Relaxed structures: amorphous Al52La28Hf20 oxynitride with 35% N

A learned potential made each cell by melting and quenching, and DFT then relaxed it at 0 K.

A cell of the glass, with its volume free (Al22Hf8La12N20O37), relaxed in r2SCAN+rVV10:
99
Lattice="10.9241 0 0 0 10.9241 0 0 0 10.9241" pbc="T T T"
N 2.178 4.409 0.019
Al 5.743 6.899 0.02
O 0.039 7.187 0.193
O 6.968 9.828 0.159
La 8.742 8.265 0.282
Al 10.878 1.432 0.564
O 7.381 6.449 0.576
O 5.17 1.61 0.8
O 9.273 4.509 0.773
N 3.853 10.002 0.751
O 1.024 0.185 1.232
La 7.726 0.545 1.494
O 5.363 7.828 1.517
La 3.952 3.837 1.642
Hf 3.238 8.074 1.791
Al 4.534 0.367 2.026
Al 0.237 6.992 1.996
O 10.493 2.256 2.102
O 7.832 2.752 2.093
Al 9.407 3.64 2.274
N 9.398 9.89 2.348
O 3.398 6.142 2.542
N 1.325 8.468 2.456
Al 0.312 10.016 2.504
O 6.126 4.556 2.594
Hf 7.566 6.073 2.607
N 9.366 7.027 2.551
O 3.522 1.411 3.03
N 0.596 5.427 3.01
Al 5.695 8.712 3.068
N 5.964 10.556 3.081
La 1.403 2.137 3.683
Al 7.199 3.332 3.715
Al 2.238 5.526 3.706
O 4.01 8.586 3.683
N 8.694 4.529 3.812
O 2.972 3.929 3.92
N 6.912 7.546 3.859
Hf 8.872 8.592 3.864
O 0.664 10.816 4.085
O 7.539 1.649 4.53
Hf 10.213 5.845 4.466
Al 6.687 0.09 4.736
La 4.947 5.908 4.909
N 10.43 7.912 5.032
La 2.088 9.012 5.048
O 6.182 3.913 5.059
O 7.975 9.884 5.247
O 2.487 6.424 5.269
La 9.736 0.564 5.649
La 4.449 2.32 5.638
O 0.129 2.522 5.69
O 5.78 0.127 6.295
O 0.067 5.483 6.336
N 2.831 0.119 6.625
N 3.82 4.265 6.56
O 8.558 6.655 6.638
La 7.981 4.332 6.833
O 4.301 8.672 7.015
Hf 2.161 5.299 7.064
O 5.701 6.393 7.07
Hf 10.353 7.464 7.109
O 0.223 9.53 7.073
La 7.173 8.409 7.349
Al 4.393 10.409 7.284
O 6.017 2.615 7.443
Al 0.165 2.707 7.481
Al 1.563 10.644 7.837
N 8.415 0.373 7.896
O 0.277 0.966 7.899
Al 6.607 1.055 8.141
Al 4.557 7.354 8.135
O 1.526 3.617 8.174
N 9.548 3.273 8.304
Hf 4.995 4.463 8.31
N 3.405 6.008 8.512
O 0.845 6.828 8.493
N 9.21 8.399 8.717
O 6.952 4.772 8.775
Hf 9.99 10.243 8.758
N 5.178 0.057 8.948
Al 8.885 1.788 9.117
O 4.101 2.985 9.384
N 5.596 8.02 9.491
N 1.287 9.73 9.547
O 7.247 1.889 9.771
Al 2.222 2.929 9.805
Al 1.212 7.899 9.903
Al 4.505 1.391 10.055
La 10.834 4.804 10.055
O 2.729 1.215 10.216
O 0.522 2.523 10.327
Al 3.217 5.755 10.322
Al 5.365 9.645 10.334
O 9.619 0.641 10.458
N 4.945 5.276 10.739
O 2.662 7.381 10.833
La 7.044 3.965 10.922
Al 2.246 10.593 10.906

A cell of the glass, with its volume free (Al23Hf9La12N21O39), relaxed in r2SCAN+rVV10:
104
Lattice="11.1543 0 0 0 11.1543 0 0 0 11.1543" pbc="T T T"
Hf 10.826 0.072 0.013
N 10.345 4.977 0.073
La 7.812 5.389 0.136
Hf 10.768 7.021 0.343
Al 2.068 2.813 0.392
N 10.333 9.135 0.396
N 0.411 2.069 0.525
O 2.315 4.563 0.57
O 1.552 10.457 0.621
La 7.494 0.893 0.836
Al 4.239 1.694 0.808
Al 10.201 3.268 0.784
O 5.213 0.321 1.126
Al 2.274 8.889 1.143
O 7.699 9.421 1.17
N 1.504 7.224 1.347
O 5.057 3.302 1.402
La 5.368 9.075 1.598
O 2.867 1.892 1.888
Al 2.248 5.577 1.992
N 9.794 0.249 2.099
N 9.56 6.979 2.078
N 7.08 5.3 2.332
Hf 9.555 9.258 2.299
O 9.632 3.733 2.412
Al 5.35 4.668 2.58
O 3.9 5.712 2.67
O 2.947 9.202 2.736
La 1.227 0.592 2.852
N 7.387 1.928 2.914
Al 10.222 5.361 2.873
N 0.945 5.384 3.309
Al 8.006 6.782 3.332
O 0.181 9.423 3.441
Al 8.889 1.071 3.537
La 5.083 1.514 3.656
Hf 1.143 7.632 3.708
N 5.497 10.249 3.659
Hf 7.862 3.815 3.832
O 6.383 7.54 3.789
O 8.62 8.505 4.099
N 5.661 3.978 4.3
N 9.015 5.551 4.35
N 3.029 0.362 4.633
Hf 3.753 9.642 4.587
O 8.254 10.976 4.699
Al 1.378 4.357 4.756
O 1.134 2.526 4.875
O 2.722 7.749 4.932
Hf 6.794 9.337 4.891
N 9.303 2.168 4.978
La 4.766 6.395 5.237
N 0.068 7.433 5.414
O 2.728 4.863 5.737
Al 10.09 6.012 5.726
Al 10.72 2.819 5.846
La 10.159 9.557 5.775
Al 2.083 1.249 5.865
O -0.001 4.549 5.88
N 5.092 8.735 5.915
O 5.963 1.667 5.992
Al 5.878 3.465 6.032
Hf 7.946 1.164 6.309
O 7.602 3.817 6.262
O 0.809 0.143 6.405
O 7.292 10.23 6.897
O 2.802 2.196 7.127
La 1.697 6.973 7.132
Al 3.029 3.945 7.258
O 9.516 0.235 7.39
N 4.865 3.989 7.448
Al 7.957 5.148 7.428
N 9.53 6.049 7.456
O 6.598 6.265 7.502
O 10.919 2.451 7.574
Al 11.146 0.731 7.852
O 4.042 6.729 7.929
O 9.538 8.974 8.057
La 5.443 8.762 8.187
O 7.476 1.398 8.344
La 4.89 1.596 8.411
O 2.011 4.842 8.403
Al 5.268 5.502 8.395
Al 8.375 10.38 8.428
O 2.114 8.654 8.571
Al 9.722 7.375 8.681
O 4.086 10.677 8.708
O 8.168 4.264 8.949
La 10.878 4.435 8.975
O 0.711 0.11 9.33
O 0.167 6.897 9.404
Al 7.808 2.672 9.49
O 7.221 9.476 9.54
Hf 2.514 10.112 9.725
O 9.078 10.939 10.127
N 5.187 5.446 10.238
La 2.95 6.509 10.214
O 8.79 7.37 10.241
O 6.247 2.649 10.294
N 3.553 2.404 10.433
Al 8.564 9.148 10.726
Al 4.887 3.744 10.775
O 8.852 2.584 10.92
N 3.574 8.783 10.994

A cell of the glass, with its volume free (Al22Hf8La12N20O37), relaxed in r2SCAN+rVV10:
99
Lattice="10.9696 0 0 0 10.9696 0 0 0 10.9696" pbc="T T T"
Al 7.42 6.653 0.23
La 5.287 9.316 0.242
O 9.86 9.88 0.274
La 1.286 0.186 0.519
Hf 4.543 1.736 0.542
O 10.087 6.856 0.472
La 1.234 5.549 0.578
O 5.771 6.825 0.854
N 10.76 2.179 1.123
N 5.374 3.531 1.318
O 7.99 1.508 1.391
N 1.916 8.068 1.375
O 5.391 0.294 1.685
O 2.863 1.875 1.653
La 7.656 3.822 1.755
O 7.395 9.197 1.758
Al 9.16 9.513 1.815
O 8.023 6.442 1.954
Al 9.739 6.728 2.237
Al 9.494 1.551 2.348
O 2.73 5.281 2.318
O 4.513 8.548 2.307
Al 3.329 7.11 2.433
La 1.331 3.026 2.829
Hf 6.432 7.665 2.918
N 10.149 8.35 2.893
Hf 6.907 0.031 2.954
O 10.783 5.476 2.977
Al 1.074 8.493 2.971
N 9.143 10.895 3.124
O 4.849 6.466 3.445
La 4.537 4.169 3.525
O 9.575 2.859 3.62
O 6.801 4.358 3.848
N 2.162 7.413 3.985
O 0.808 10.025 3.979
O 6.546 1.573 4.13
Al 9.981 9.671 4.218
N 6.27 9.444 4.282
Al 1.094 6.015 4.386
O 7.603 6.946 4.578
O 1.971 1.551 4.77
N 1.342 4.274 4.956
Hf 10.104 4.245 5.064
La 4.065 8.12 5.135
Al 6.936 5.407 5.224
Al 1.554 10.894 5.33
La 4.753 0.875 5.516
N 10.731 6.294 5.657
N 4.029 3.167 5.847
N 9.164 9.27 5.811
O 3.114 10.165 5.751
Al 2.204 2.947 5.878
Al 7.232 9.515 5.894
La 7.996 2.053 6.055
N 5.388 5.815 6.099
Hf 8.991 7.049 6.195
N 8.379 4.86 6.288
O 10.425 2.843 6.412
O 6.873 0.159 6.511
Al 4.327 4.608 6.839
N 0.66 10.9 6.911
N 6.868 8.214 7.197
Al 9.93 10.254 7.183
O 3.794 7.688 7.436
Al 5.527 7.036 7.459
O 1.741 2.634 7.617
O 9.312 0.903 7.688
Al 0.111 1.604 7.658
O 4.481 0.83 7.796
La 0.404 5.264 7.923
O 2.985 4.997 7.989
O 6.924 2.877 8.104
La 2.857 10.2 8.242
N 9.266 6.782 8.361
Hf 8.127 4.572 8.645
Al 7.986 8.171 8.589
O 9.276 9.461 8.664
Al 5.545 1.876 8.754
Al 2.768 3.394 8.933
O 5.234 6.09 8.893
Al 3.411 6.65 8.976
N 9.78 3.724 9.266
O 0.254 1.269 9.485
N 1.208 6.941 9.468
N 4.401 3.052 9.664
O 3.654 8.353 9.817
Hf 10.407 8.097 9.887
O 1.084 9.482 9.853
La 8.558 0.653 9.973
O 6.222 0.863 10.066
O 1.479 3.7 10.097
Al 10.932 2.795 10.331
O 7.563 8.138 10.261
O 3.394 0.16 10.531
N 7.291 4.978 10.472
O 3.355 5.814 10.606
Al 2.108 8.216 10.574
Hf 5.154 4.878 10.699

A cell of the glass, with its volume free (Al23Hf9La12N21O39), relaxed in r2SCAN+rVV10:
104
Lattice="11.1688 0 0 0 11.1688 0 0 0 11.1688" pbc="T T T"
Al 8.261 0.637 0.02
La 0.075 1.831 0.055
Al 2.299 7.693 0.096
O 10.51 5.31 0.248
La 9.766 8.889 0.212
O 5.061 5.378 0.258
O 8.166 7.095 0.255
La 6.106 3.124 0.371
N 2.37 5.932 0.725
O 0.624 7.832 0.731
O 5.918 9.838 0.687
Al 3.02 2.367 1.014
O 7.962 4.4 1.137
N 2.831 9.209 1.059
O 7.291 1.354 1.335
O 9.372 11.031 1.4
Al 4.535 9.31 1.615
O 1.67 3.139 1.837
Hf 0.49 6.11 1.82
O 5.25 7.638 1.866
O 4.492 2.246 1.981
O 9.854 2.466 2.019
Al 8.952 3.877 2.492
O 0.576 0.679 2.663
La 3.841 5.8 2.734
Al 9.943 0.88 2.783
La 1.105 9.53 2.77
O 10.592 7.796 2.85
O 10.091 5.204 2.995
La 6.956 11.03 3.027
Al 6.448 7.631 3.155
O 7.852 8.641 3.172
O 4.74 10.043 3.191
Al 1.246 2.244 3.292
O 7.288 6.169 3.695
Al 4.492 2.441 3.755
O 7.812 3.559 3.826
N 1.614 6.037 3.824
O 2.794 2.041 4.123
Hf 9.161 7.119 4.053
N 4.835 4.199 4.169
O 2.571 8.601 4.26
N 9.321 0.428 4.491
Al 6.557 4.693 4.475
O 5.251 7.655 4.451
N 0.041 2.79 4.561
Al 4.218 9.084 4.563
O 5.396 1.201 4.69
Hf 0.362 4.799 4.891
Al 2.085 7.272 5.341
Al 10.803 1.163 5.456
O 6.965 10.225 5.48
N 9.826 5.748 5.638
O 0.771 10.989 5.592
O 9.156 8.446 5.683
Al 8.7 10.282 5.735
La 8.822 3.361 5.864
Al 5.646 0.043 6.055
La 2.79 0.717 6.077
N 4.325 9.853 6.18
N 6.812 4.87 6.318
N 3.458 6.734 6.55
O 1.248 4.513 6.676
La 6.038 7.527 6.69
N 0.836 7.805 6.652
La 4.005 4.409 6.85
N 10.683 1.915 7.203
Hf 10.203 7.089 7.174
N 8.921 10.819 7.523
N 5.047 0.8 7.626
Al 0.855 3.108 7.745
O 7.859 2.376 7.772
O 2.568 2.536 7.751
La 0.216 10.098 7.891
Al 9.26 1.328 8.246
Hf 2.141 6.845 8.181
Hf 6.996 4.591 8.341
Hf 4.125 9.799 8.252
Al 6.334 1.777 8.439
N 2.419 11.024 8.384
O 6.005 6.282 8.61
O 9.262 8.289 8.581
Al 8.074 9.612 8.627
O 0.162 6.265 8.738
N 6.195 9.245 8.74
N 5.458 3.313 8.887
O 3.066 5.272 8.999
Hf 3.61 1.655 9.26
O 0.408 3.501 9.408
N 8.767 4.906 9.383
N 2.85 8.298 9.492
Al 10.623 4.94 9.638
O 6.675 1.06 10.045
O 9.3 1.473 10.016
O 4.381 10.927 10.02
Al 6.111 10.52 10.237
N 0.207 10.366 10.308
O 8.029 10.191 10.352
Hf 2.198 10.4 10.499
Al 3.473 5.009 10.682
La 6.044 7.381 10.67
O 3.643 3.259 10.8
N 2.351 1.164 11.016
Al 8.715 5.466 11.155

A cell of the glass, with its volume free (Al22Hf9La12N20O39), relaxed in r2SCAN+rVV10:
102
Lattice="10.9754 0 0 0 10.9754 0 0 0 10.9754" pbc="T T T"
O 6.603 3.254 0.06
Al 9.729 6.004 0.184
O 6.065 0.641 0.303
Al 6.874 5.005 0.288
N 0.561 6.68 0.262
La 2.412 8.42 0.324
La 8.579 1.409 0.715
N 0.195 1.642 0.662
O 10.186 4.381 0.813
N 4.747 8.036 0.816
O 0.002 9.379 0.762
Al 5.673 2.149 1.127
N 8.997 7.331 1.217
Hf 6.1 9.616 1.212
N 3.903 2.469 1.26
Al 3.342 0.743 1.367
N 8.102 10.12 1.385
Hf 1.057 5.087 1.603
N 3.043 5.179 1.554
Al 10.514 8.076 1.977
N 6.878 5.38 2.058
N 4.714 10.869 2.377
O 2.097 0.263 2.535
Al 7.827 6.89 2.545
O 6.681 2.25 2.634
Al 3.286 3.606 2.581
O 9.593 0.876 2.817
Hf 0.58 1.536 2.765
La 4.571 6.492 2.795
O 2.704 8.389 2.845
O 6.66 8.186 2.945
O 0.118 6.261 3.022
Al 8.814 10.251 3.042
Al 7.33 3.945 3.073
N 1.503 3.414 3.18
O 9.084 3.725 3.256
Al 3.364 9.977 3.373
N 10.008 8.919 3.589
Al 5.905 0.723 3.651
O 4.378 4.045 3.872
Al 9.946 5.115 3.901
O 7.45 10.878 4.067
O 8.675 6.365 4.206
O 4.869 9.58 4.565
Al 6.156 8.414 4.69
O 0.105 1.467 4.807
O 6.985 4.094 4.801
La 1.498 7.728 4.76
La 8.769 1.836 4.943
O 2.491 10.306 4.885
Al 1.553 3.999 5.001
Al 9.269 8.065 5.028
N 5.312 6.787 5.137
N 5.237 1.574 5.168
Al 5.336 3.411 5.204
O 2.347 5.618 5.175
O 10.825 4.563 5.291
N 7.624 8.143 5.746
Hf 7.004 6.029 5.938
Hf 4.219 10.94 5.955
O 10.556 8.229 6.292
La 0.64 10.782 6.27
O 1.92 3.174 6.587
O 9.284 0.069 6.728
O 2.671 8.202 6.733
O 5.484 4.365 6.768
La 3.786 6.134 6.923
O 8.895 2.766 7.058
O 5.504 10.209 7.257
O 8.422 5.361 7.416
N 2.861 0.181 7.5
La 10.731 4.19 7.612
La 7.608 9.516 7.649
Al 2.294 1.944 7.909
O 6.432 6.926 8.024
Al 10.819 8.006 8.113
Al 2.605 9.339 8.087
O 0.534 6.364 8.171
Hf 9.374 1.26 8.363
La 7.028 3.467 8.447
N 0.523 1.429 8.524
O 7.281 1.203 8.664
Al 8.072 6.543 8.689
O 3.791 2.411 8.792
N 0.946 9.309 8.864
N 9.186 7.932 8.953
La 4.884 0.312 9.246
O 3.908 8.986 9.218
O 3.073 6.451 9.492
O 9.373 2.908 9.675
Al 1.357 6.003 9.682
N 1.248 4.187 9.919
Hf 5.27 7.627 9.888
O 9.504 10.838 9.912
Hf 0.667 0.047 10.215
O 8.25 5.511 10.177
O 5.605 5.585 10.224
N 6.793 9.003 10.172
La 3.663 4.139 10.364
Al 10.899 3.144 10.618
Hf 8.851 9.012 10.783
O 2.691 10.937 10.861

A cell of the glass, with its volume free (Al22Hf8La12N20O37), relaxed in r2SCAN+rVV10:
99
Lattice="11.1292 0 0 0 11.1292 0 0 0 11.1292" pbc="T T T"
La 3.4 2.907 0.072
Al 8.178 8.714 0.705
N 4.568 7.798 1.104
Al 10.049 1.699 1.319
La 6.076 5.847 1.281
N 1.996 0.589 1.449
N 10.989 5.374 1.381
N 8.41 2.511 1.516
Al 10.861 9.692 1.536
N 9.643 8.363 1.7
O 2.501 4.117 1.777
O 7.021 9.433 1.829
O 4.553 1.964 1.905
O 10.177 0.111 2.083
Al 9.924 6.64 2.131
La 2.69 6.617 2.198
O 8.277 5.926 2.297
Al 5.386 8.931 2.268
Al 3.491 0.602 2.389
La 6.718 1.188 2.401
Al 0.824 4.097 2.361
N 11.09 2.546 2.658
O 4.65 10.468 2.7
O 0.785 9.58 3.012
Hf 0.774 0.756 3.337
O 4.515 5.584 3.264
La 8.905 3.935 3.436
O 6.458 3.266 3.541
N 5.672 8.097 3.837
O 2.797 1.088 3.95
La 3.619 3.427 3.919
O 1.397 4.822 3.91
O 10.587 6.887 3.888
La 8.035 8.354 3.972
Al 0.338 8.44 4.243
O 1.839 7.492 4.547
O 6.196 0.908 5.027
Hf 5.444 6.345 4.961
Al 0.667 5.907 5.068
O 7.427 6.362 5.112
La 4.725 9.898 5.166
N 0.367 0.779 5.436
Hf 6.47 2.897 5.533
N 8.387 3.395 5.65
O 10.575 9.126 5.584
N 7.504 9.772 5.788
O 2.77 3.05 6.098
N 5.118 4.402 6.073
O 10.61 5.176 6.173
Al 2.612 7.521 6.211
N 4.434 7.603 6.262
Al 1.576 1.817 6.434
O 1.668 6.108 6.634
Al 0.818 10.425 6.566
Al 6.834 0.159 6.714
O 1.908 8.999 6.806
La 8.359 5.449 7.027
O 2.382 0.372 7.119
La 9.584 1.968 7.059
Hf 9.1 9.458 7.072
Al 3.827 3.809 7.31
O 5.154 10.863 7.296
O 6.84 1.915 7.371
N 0.63 2.666 7.766
Hf 0.58 4.751 7.9
Al 5.139 7.557 7.944
N 10.858 10.336 8.064
O 8.811 7.845 8.199
N 8.205 11.017 8.19
O 6.488 6.434 8.258
O 4.377 2.47 8.489
O 9.649 4.093 8.454
O 2.857 4.699 8.536
Hf 3.728 0.412 8.561
Al 6.114 2.232 8.947
N 3.693 7.404 9.065
La 1.198 8.396 9.107
Al 7.393 7.599 9.24
N 6.078 8.895 9.154
O 0.122 6.195 9.318
Al 6.94 10.502 9.432
Al 0.646 2.31 9.561
O 5.781 0.687 9.814
Al 3.381 5.812 9.831
Hf 9.933 10.877 9.798
O 2.104 1.338 9.854
O 6.878 3.445 9.883
N 3.087 10.102 9.936
O 0.98 3.87 10.301
Hf 4.436 8.693 10.387
N 10.298 1.655 10.493
La 8.875 3.855 10.659
O 8.228 10.049 10.659
Al 0.648 5.495 10.875
O 7.628 7.236 10.945
N 0.293 9.878 10.895
O 4.471 4.994 10.952
O 2.126 6.428 11.002
Al 1.813 11 10.959
